Relaxed surfaces of La2Zn3Ga5 (P-4m2)

Miller indices refer to the conventional cell with roughly a = 4.3 Å, c = 10.7 Å. A slab's termination, or an adsorbate's site, needn't be the most stable one. Unless it was free, the lattice is the bulk crystal's, which may come from another functional.

A (112) slab (20 Ga, 8 La and 12 Zn atoms), relaxed in RPBE:
40
Lattice="6.1992 0 0 0 12.4598 0 0 0 24.9915" pbc="T T F"
Ga 1.53 0.279 7.902
Ga 1.584 6.544 7.932
Zn 3.313 4.693 8.322
Ga 5.967 4.709 8.27
Zn 3.286 10.928 8.391
Zn 5.969 10.922 8.36
La 4.656 1.562 8.498
La 4.649 7.764 8.529
Ga 1.56 2.769 8.606
Ga 1.529 8.999 8.747
Ga 4.682 5.225 10.617
Ga 4.655 11.457 10.6
Zn 0.133 3.209 10.971
Ga 2.984 3.212 10.963
Zn 0.094 9.444 11.003
Zn 2.993 9.442 10.991
La 1.554 0.117 11.216
La 1.542 6.335 11.265
Ga 4.669 1.304 11.742
Ga 4.643 7.526 11.784
Ga 1.569 3.445 13.249
Ga 1.543 9.683 13.208
La 4.642 10.874 13.727
La 4.654 4.632 13.775
Zn 3.233 1.54 14.021
Ga 6.084 1.537 14.028
Zn 3.194 7.765 13.989
Zn 6.092 7.767 14.001
Ga 1.555 5.752 14.391
Ga 1.582 11.984 14.374
Ga 4.628 8.21 16.245
Ga 4.659 1.981 16.386
La 1.557 3.188 16.494
La 1.549 9.445 16.462
Zn 0.186 6.281 16.6
Zn 2.869 6.287 16.631
Ga 2.867 0.04 16.721
Zn 0.213 0.056 16.67
Ga 4.63 4.47 17.09
Ga 4.684 10.665 17.059

A (112) slab with H added as an adsorbate (20 Ga, 1 H, 8 La and 12 Zn atoms), relaxed in RPBE with the first 20 atoms held:
41
Lattice="6.1992 0 0 0 12.4598 0 0 0 24.9915" pbc="T T F"
Ga 1.53 0.279 6.652
Ga 1.584 6.544 6.682
Ga 5.967 4.709 7.02
Zn 3.313 4.693 7.072
Zn 3.286 10.928 7.141
Zn 5.969 10.922 7.11
La 4.656 1.562 7.248
La 4.649 7.764 7.279
Ga 1.56 2.769 7.356
Ga 1.529 8.999 7.497
Ga 4.682 5.225 9.367
Ga 4.655 11.457 9.35
Zn 0.133 3.209 9.721
Ga 2.984 3.212 9.713
Zn 2.993 9.442 9.741
Zn 0.094 9.444 9.753
La 1.554 0.117 9.966
La 1.542 6.335 10.015
Ga 4.669 1.304 10.492
Ga 4.643 7.526 10.534
Ga 1.584 3.463 12.024
Ga 1.569 9.682 11.952
La 4.664 10.908 12.483
La 4.644 4.636 12.599
Zn 3.232 1.542 12.745
Ga 6.145 1.532 12.723
Zn 3.209 7.787 12.73
Zn 6.084 7.792 12.739
Ga 1.5 5.777 13.127
Ga 1.608 11.97 13.119
Ga 4.756 1.964 14.985
Ga 4.695 8.301 14.98
Zn 2.982 6.357 15.153
La 1.586 9.476 15.208
La 1.72 3.257 15.348
Zn 0.297 0.088 15.431
Ga 2.918 0.092 15.447
Zn 0.235 6.344 15.446
Ga 4.695 4.449 15.834
Ga 4.734 10.738 15.844
H 3.549 4.04 16.987

A (112) slab with H added as an adsorbate (20 Ga, 1 H, 8 La and 12 Zn atoms), relaxed in RPBE with the first 20 atoms held:
41
Lattice="6.1992 0 0 0 12.4598 0 0 0 24.9915" pbc="T T F"
Ga 1.53 0.279 6.652
Ga 1.584 6.544 6.682
Ga 5.967 4.709 7.02
Zn 3.313 4.693 7.072
Zn 3.286 10.928 7.141
Zn 5.969 10.922 7.11
La 4.656 1.562 7.248
La 4.649 7.764 7.279
Ga 1.56 2.769 7.356
Ga 1.529 8.999 7.497
Ga 4.682 5.225 9.367
Ga 4.655 11.457 9.35
Zn 0.133 3.209 9.721
Ga 2.984 3.212 9.713
Zn 2.993 9.442 9.741
Zn 0.094 9.444 9.753
La 1.554 0.117 9.966
La 1.542 6.335 10.015
Ga 4.669 1.304 10.492
Ga 4.643 7.526 10.534
Ga 1.546 9.697 11.94
Ga 1.572 3.435 12.004
La 4.643 10.885 12.478
La 4.652 4.642 12.569
Zn 3.157 7.765 12.715
Zn 6.128 7.771 12.72
Zn 3.233 1.537 12.762
Ga 6.086 1.534 12.772
Ga 1.544 5.73 13.123
Ga 1.583 11.984 13.118
Ga 4.638 8.299 14.868
Ga 4.663 1.992 15.093
La 1.56 3.159 15.236
La 1.552 9.438 15.216
Zn 0.084 6.265 15.283
Zn 2.999 6.263 15.279
Zn 0.218 0.057 15.413
Ga 2.865 0.052 15.463
Ga 4.683 10.692 15.846
Ga 4.643 4.42 16.05
H 1.546 7.068 16.062

A (112) slab with H added as an adsorbate (20 Ga, 1 H, 8 La and 12 Zn atoms), relaxed in RPBE with the first 20 atoms held:
41
Lattice="6.1992 0 0 0 12.4598 0 0 0 24.9915" pbc="T T F"
Ga 1.53 0.279 6.652
Ga 1.584 6.544 6.682
Ga 5.967 4.709 7.02
Zn 3.313 4.693 7.072
Zn 3.286 10.928 7.141
Zn 5.969 10.922 7.11
La 4.656 1.562 7.248
La 4.649 7.764 7.279
Ga 1.56 2.769 7.356
Ga 1.529 8.999 7.497
Ga 4.682 5.225 9.367
Ga 4.655 11.457 9.35
Zn 0.133 3.209 9.721
Ga 2.984 3.212 9.713
Zn 2.993 9.442 9.741
Zn 0.094 9.444 9.753
La 1.554 0.117 9.966
La 1.542 6.335 10.015
Ga 4.669 1.304 10.492
Ga 4.643 7.526 10.534
Ga 1.563 3.465 12.021
Ga 1.533 9.685 11.95
La 4.633 10.909 12.483
La 4.664 4.642 12.606
Zn 3.19 1.539 12.733
Zn 3.21 7.79 12.732
Zn 6.083 7.797 12.734
Ga 6.099 1.54 12.75
Ga 1.601 5.779 13.124
Ga 1.568 11.972 13.113
Ga 4.592 1.952 14.996
Ga 4.587 8.286 14.983
Zn 0.127 6.367 15.155
La 1.529 9.473 15.205
La 1.424 3.254 15.347
Zn 0.182 0.087 15.395
Zn 2.871 6.32 15.447
Ga 2.801 0.077 15.476
Ga 4.637 4.442 15.829
Ga 4.639 10.729 15.833
H 5.783 4.08 16.997

A (112) slab with CO added as an adsorbate (1 C, 20 Ga, 8 La, 1 O and 12 Zn atoms), relaxed in RPBE with the first 20 atoms held:
42
Lattice="6.1992 0 0 0 12.4598 0 0 0 24.9915" pbc="T T F"
Ga 1.53 0.279 6.652
Ga 1.584 6.544 6.682
Ga 5.967 4.709 7.02
Zn 3.313 4.693 7.072
Zn 3.286 10.928 7.141
Zn 5.969 10.922 7.11
La 4.656 1.562 7.248
La 4.649 7.764 7.279
Ga 1.56 2.769 7.356
Ga 1.529 8.999 7.497
Ga 4.682 5.225 9.367
Ga 4.655 11.457 9.35
Zn 0.133 3.209 9.721
Ga 2.984 3.212 9.713
Zn 2.993 9.442 9.741
Zn 0.094 9.444 9.753
La 1.554 0.117 9.966
La 1.542 6.335 10.015
Ga 4.669 1.304 10.492
Ga 4.643 7.526 10.534
Ga 1.569 3.444 12.009
Ga 1.546 9.687 11.953
La 4.658 4.637 12.516
La 4.643 10.893 12.476
Zn 3.193 7.773 12.739
Zn 6.094 7.777 12.746
Zn 3.234 1.543 12.781
Ga 6.084 1.545 12.792
Ga 1.553 5.754 13.117
Ga 1.58 11.987 13.116
Ga 4.633 8.243 14.98
Ga 4.662 1.97 15.135
La 1.547 9.467 15.214
La 1.562 3.251 15.344
Zn 0.188 6.311 15.316
Zn 2.874 6.322 15.335
Zn 0.223 0.063 15.417
Ga 2.851 0.062 15.468
Ga 4.628 4.488 15.801
Ga 4.675 10.695 15.803
C 1.609 4.212 17.874
O 1.629 4.601 18.957

A (112) slab with CO added as an adsorbate (1 C, 20 Ga, 8 La, 1 O and 12 Zn atoms), relaxed in RPBE with the first 20 atoms held:
42
Lattice="6.1992 0 0 0 12.4598 0 0 0 24.9915" pbc="T T F"
Ga 1.53 0.279 6.652
Ga 1.584 6.544 6.682
Ga 5.967 4.709 7.02
Zn 3.313 4.693 7.072
Zn 3.286 10.928 7.141
Zn 5.969 10.922 7.11
La 4.656 1.562 7.248
La 4.649 7.764 7.279
Ga 1.56 2.769 7.356
Ga 1.529 8.999 7.497
Ga 4.682 5.225 9.367
Ga 4.655 11.457 9.35
Zn 0.133 3.209 9.721
Ga 2.984 3.212 9.713
Zn 2.993 9.442 9.741
Zn 0.094 9.444 9.753
La 1.554 0.117 9.966
La 1.542 6.335 10.015
Ga 4.669 1.304 10.492
Ga 4.643 7.526 10.534
Ga 1.576 3.446 12.014
Ga 1.557 9.677 11.964
La 4.648 10.879 12.471
La 4.638 4.631 12.56
Zn 3.207 7.765 12.743
Zn 3.242 1.544 12.77
Ga 6.1 1.536 12.756
Zn 6.085 7.773 12.75
Ga 1.519 5.757 13.12
Ga 1.586 11.985 13.125
Ga 4.672 8.296 14.987
Ga 4.709 1.915 15.082
Zn 2.938 6.364 15.233
La 1.577 9.48 15.221
La 1.617 3.191 15.279
Zn 0.286 6.437 15.408
Zn 0.272 0.067 15.466
Ga 2.876 0.061 15.475
Ga 4.798 4.497 15.77
Ga 4.71 10.727 15.832
C 3.611 3.991 17.248
O 2.723 3.613 17.943
